Relaxed surfaces of Zr2CO (Fd-3m)

Miller indices refer to the conventional cell with roughly a = 9.3 Å. A slab's termination, or an adsorbate's site, needn't be the most stable one. Unless it was free, the lattice is the bulk crystal's, which may come from another functional.

A (100) slab (8 C, 8 O and 16 Zr atoms), relaxed in RPBE:
32
Lattice="6.6501 0 0 0 6.6501 0 0 0 22.1934" pbc="T T F"
C 1.663 1.64 7.5
C 1.663 5.01 7.5
O 4.988 1.599 7.553
O 4.988 5.051 7.553
Zr 0.127 0 7.7
Zr 3.198 0 7.7
Zr 0.094 3.325 7.695
Zr 3.231 3.325 7.695
O 3.366 0 9.85
O 6.609 0 9.85
Zr 1.663 1.753 9.888
C 0 3.325 9.925
C 3.325 3.325 9.925
Zr 1.663 4.897 9.888
Zr 4.988 1.765 9.989
Zr 4.988 4.885 9.989
Zr 3.428 3.325 12.205
Zr 6.547 3.325 12.205
Zr 3.416 0 12.306
Zr 6.559 0 12.306
O 1.663 1.703 12.343
C 4.988 1.663 12.268
O 1.663 4.947 12.343
C 4.988 4.987 12.268
Zr 1.663 1.536 14.493
Zr 4.988 1.568 14.498
Zr 1.663 5.114 14.493
Zr 4.988 5.082 14.498
O 0.063 3.325 14.64
O 3.262 3.325 14.64
C 0.022 0 14.694
C 3.303 0 14.694

A (100) slab with N added as an adsorbate (8 C, 1 N, 8 O and 16 Zr atoms), relaxed in RPBE with the first 16 atoms held:
33
Lattice="6.6501 0 0 0 6.6501 0 0 0 22.1934" pbc="T T F"
C 1.663 1.64 6.25
C 1.663 5.01 6.25
O 4.988 1.599 6.303
O 4.988 5.051 6.303
Zr 0.094 3.325 6.445
Zr 3.231 3.325 6.445
Zr 0.127 0 6.45
Zr 3.198 0 6.45
O 3.366 0 8.6
O 6.609 0 8.6
Zr 1.663 1.753 8.638
Zr 1.663 4.897 8.638
Zr 4.988 1.765 8.739
C 0 3.325 8.675
C 3.325 3.325 8.675
Zr 4.988 4.885 8.739
Zr 3.416 0 11.011
C 4.998 1.665 11.009
Zr 3.405 3.325 10.962
Zr 6.561 3.325 10.955
C 4.997 4.986 11.009
Zr 6.6 0 11.068
O 1.649 1.728 11.129
O 1.649 4.921 11.126
Zr 4.94 1.611 13.196
Zr 4.94 5.044 13.196
C 3.374 0.002 13.351
C 6.593 0.002 13.358
Zr 1.72 1.517 13.376
O 0.022 3.328 13.379
O 3.216 3.328 13.44
Zr 1.719 5.139 13.374
N 0.742 0.002 14.534
